Relaxed surfaces of La3Bi5O12 (I-43m)

Miller indices refer to the conventional cell with roughly a = 11.3 Å. A slab's termination, or an adsorbate's site, needn't be the most stable one. Unless it was free, the lattice is the bulk crystal's, which may come from another functional.

A (111) slab (40 Bi, 24 La and 96 O atoms), relaxed in r2SCAN with the first 68 atoms held:
160
Lattice="16.0602 0 0 8.0301 13.9086 0 0 0 27.6985" pbc="T T F"
O 6.409 3.7 11.385
O 9.651 3.7 11.385
O 8.03 6.508 11.385
O 14.439 3.457 11.729
O 17.681 3.457 11.729
O 10.213 10.776 11.729
O 21.907 10.776 11.729
O 11.834 13.584 11.729
O 20.286 13.584 11.729
Bi 2.239 1.292 12.116
Bi 13.822 1.292 12.116
Bi 8.03 11.324 12.116
La 6.023 1.159 12.305
La 10.038 1.159 12.305
La 4.015 4.636 12.305
La 12.045 4.636 12.305
Bi 16.06 4.736 12.27
La 6.023 8.113 12.305
La 10.038 8.113 12.305
Bi 12.132 11.54 12.27
Bi 19.988 11.54 12.27
Bi 8.03 4.636 12.411
Bi 13.822 7.98 12.494
Bi 18.299 7.98 12.494
Bi 16.06 11.857 12.494
O 3.948 2.28 12.75
O 12.112 2.28 12.75
O 8.03 9.349 12.75
O 13.769 6.036 13.213
O 18.351 6.036 13.213
O 12.112 8.906 13.213
O 20.009 8.906 13.213
O 14.403 12.875 13.213
O 17.718 12.875 13.213
O 8.03 1.991 13.322
O 5.739 5.959 13.322
O 10.321 5.959 13.322
O 16.06 4.393 14.377
O 11.834 11.712 14.377
O 20.286 11.712 14.377
O 14.439 8.336 14.663
O 17.681 8.336 14.663
O 16.06 11.144 14.663
O 5.847 1.504 15.008
O 10.213 1.504 15.008
O 4.226 4.312 15.008
O 11.834 4.312 15.008
O 6.409 8.093 15.008
O 9.651 8.093 15.008
Bi 8.03 2.051 15.395
Bi 5.791 5.929 15.395
Bi 10.269 5.929 15.395
Bi 3.928 2.268 15.548
Bi 12.132 2.268 15.548
Bi 8.03 9.373 15.548
La 14.053 5.795 15.583
La 18.068 5.795 15.583
La 12.045 9.272 15.583
La 20.075 9.272 15.583
La 14.053 12.75 15.583
La 18.068 12.75 15.583
Bi 16.06 9.272 15.69
Bi 16.06 2.585 15.772
Bi 10.269 12.616 15.772
Bi 21.852 12.616 15.772
O 8.03 0.077 16.028
O 4.082 6.916 16.028
O 11.979 6.916 16.028
O 3.952 2.282 8.071
O 12.108 2.282 8.071
O 8.03 9.345 8.071
O 16.06 2.015 8.348
O 9.775 12.901 8.348
O 22.345 12.901 8.348
O 14.176 6.343 8.428
O 17.944 6.343 8.428
O 12.581 9.105 8.428
O 19.539 9.105 8.428
O 14.465 12.369 8.428
O 17.655 12.369 8.428
Bi 12.197 7.042 8.947
Bi 19.924 7.042 8.947
Bi 16.06 13.733 8.947
La 3.893 0.03 8.996
La 12.167 0.03 8.996
La 1.973 3.356 8.996
La 14.088 3.356 8.996
La 6.11 10.522 8.996
La 9.95 10.522 8.996
Bi 0 0 9.148
Bi 5.594 3.23 9.127
Bi 10.466 3.23 9.127
Bi 8.03 7.449 9.127
Bi 16.06 6.701 9.332
Bi 13.834 10.558 9.332
Bi 18.287 10.558 9.332
O 16.06 4.698 9.604
O 12.098 11.56 9.604
O 20.022 11.56 9.604
O 5.808 1.26 9.908
O 10.252 1.26 9.908
O 3.996 4.4 9.908
O 12.065 4.4 9.908
O 6.218 8.249 9.908
O 9.842 8.249 9.908
O 2.307 1.332 10.085
O 13.753 1.332 10.085
O 8.03 11.245 10.085
O 12.349 7.13 11.025
O 19.771 7.13 11.025
O 16.06 13.557 11.025
O 14.36 3.602 16.466
O 17.76 3.602 16.466
O 10.3 10.635 16.466
O 21.821 10.635 16.466
O 12 13.58 16.466
O 20.121 13.58 16.466
O 16.06 6.584 16.615
O 13.732 10.616 16.615
O 18.388 10.616 16.615
O 4.289 2.476 17.599
O 11.771 2.476 17.599
O 8.03 8.956 17.599
O 16.06 1.885 17.861
O 9.663 12.966 17.861
O 22.458 12.966 17.861
O 13.838 6.188 18.238
O 18.282 6.188 18.238
O 12.278 8.89 18.238
O 19.842 8.89 18.238
O 14.5 12.739 18.238
O 17.62 12.739 18.238
Bi 8.03 0.187 18.478
Bi 4.177 6.861 18.478
Bi 11.884 6.861 18.478
Bi 16.06 6.602 18.711
Bi 13.748 10.608 18.711
Bi 18.373 10.608 18.711
La 3.948 0.081 18.877
La 12.112 0.081 18.877
Bi 5.745 3.317 18.905
Bi 10.315 3.317 18.905
La 2.045 3.378 18.877
La 14.016 3.378 18.877
Bi 8.03 7.275 18.905
La 6.127 10.449 18.877
La 9.934 10.449 18.877
Bi 0 0 18.978
O 16.06 4.639 19.305
O 12.047 11.589 19.305
O 20.073 11.589 19.305
O 2.295 1.325 19.648
O 13.765 1.325 19.648
O 8.03 11.258 19.648
O 5.855 1.433 19.672
O 10.205 1.433 19.672
O 4.168 4.354 19.672
O 11.892 4.354 19.672
O 6.343 8.121 19.672
O 9.717 8.121 19.672

A (310) slab (30 Bi, 18 La and 72 O atoms), relaxed in r2SCAN with the first 51 atoms held:
120
Lattice="11.3563 0 0 -5.6782 17.9559 0 0 0 27.7424" pbc="T T F"
O 7.222 0.914 11.712
O 1.544 0.536 11.901
O -1.172 9.689 11.928
O 4.506 9.809 11.869
Bi 8.456 5.348 12.075
Bi 2.778 5.426 12.23
Bi -2.512 14.365 12.152
Bi 2.512 14.365 12.152
O 10.184 0.965 12.436
O 4.506 1.084 12.376
O 7.222 10.237 12.404
O 1.544 9.86 12.592
O 4.135 3.842 12.689
Bi 0 8.184 12.74
O 1.266 12.882 12.894
O 6.85 3.308 13.117
O 9.813 4.031 13.066
La 5.678 8.08 13.05
O -1.842 12.412 13.129
La 0 17.058 13.05
O 1.172 3.367 13.237
Bi 5.678 17.368 13.153
O -1.266 15.106 13.635
O 7.52 6.206 13.791
La 2.839 1.796 13.948
La 8.517 1.796 13.948
Bi 2.9 10.851 13.909
Bi -2.778 10.696 13.987
O 1.842 15.341 14.105
O 4.412 6.441 14.261
O 1.172 0.224 14.659
Bi 0 4.179 14.742
O 6.85 0.283 14.778
La 5.678 4.489 14.846
O 3.836 9.135 14.767
La 0 13.467 14.846
O 4.135 17.516 14.83
O 6.944 8.665 15.002
Bi 5.678 13.364 15.156
O -1.544 17.705 15.207
O 7.222 11.687 15.304
O 4.506 2.507 15.52
O 10.184 2.626 15.46
O 1.544 11.31 15.492
Bi 3.166 7.182 15.744
Bi 8.19 7.182 15.744
Bi -2.9 16.121 15.666
Bi 2.778 16.199 15.821
O 1.544 3.055 15.995
O -1.172 11.739 16.027
O 4.506 11.858 15.967
Bi -0.465 9.395 7.838
O 0.143 4.087 7.898
Bi 9.519 3.356 8.314
Bi 2.067 3.648 8.553
O -1.776 7.949 8.617
O 1.04 8.243 8.691
O 4.492 8.145 8.883
Bi 2.898 12.544 8.852
O 0.986 17.517 9.024
O -1.158 10.687 9.282
O 9.562 1.644 9.447
O 1.537 1.961 9.522
La -0.198 6.471 9.638
Bi 5.52 6.604 9.596
O 1.862 10.955 9.62
La -0.037 15.458 9.561
O 6.645 10.894 9.773
O 1.52 13.798 9.768
O 9.813 4.368 10.058
Bi 2.605 17.828 10.245
La 2.82 8.931 10.323
La 8.311 9.406 10.309
O 1.771 4.685 10.354
O 4.037 12.777 10.497
Bi 3.147 0.428 10.617
O -1.174 13.765 10.713
O 6.868 7.517 10.865
O -1.8 16.454 11.054
La 0.008 11.64 11.167
La -0.1 2.642 11.287
O 4.213 6.625 11.283
O 1.276 7.328 11.31
Bi 5.698 11.546 11.447
O 1.296 15.966 11.384
Bi 5.739 2.664 11.554
O -1.459 6.847 11.635
O 7.167 2.694 15.95
O 4.156 14.609 16.152
Bi 5.801 0.949 16.373
O 6.808 5.738 16.365
Bi 0.034 10.01 16.478
O -4.402 14.151 16.57
O -1.459 14.875 16.606
La 11.048 0.669 16.801
O 3.866 5.042 16.8
La 5.702 9.926 16.784
O 1.196 14.043 16.965
Bi 3.202 3.165 17.204
O 4.481 7.742 17.18
O -4.033 16.954 17.276
O -1.547 8.696 17.419
Bi 8.379 3.512 17.543
La 2.683 12.221 17.594
La -2.834 12.648 17.638
O 4.298 16.944 17.653
O 9.189 1.738 18.032
O 7.285 7.701 18.057
O 0.996 10.681 18.118
O 7.62 10.535 18.206
La 5.558 15.19 18.181
La 5.716 6.014 18.33
Bi -0.14 14.959 18.277
O 6.539 3.932 18.579
O 4.575 10.866 18.614
Bi -2.731 8.961 19.029
O -1.105 13.382 19.007
O 6.778 13.265 19.229
O 3.931 13.605 19.212
Bi 5.219 12.21 20.067
